Relaxed crystal structures

W2Al (I4/mmm), relaxed in r2SCAN:
{"group": "I4/mmm", "cell": {"a": 3.261, "c": 8.776}, "sites": [["Al", "2a", 0, 0, 0], ["W", "4e", 0, 0, 0.3252]]}
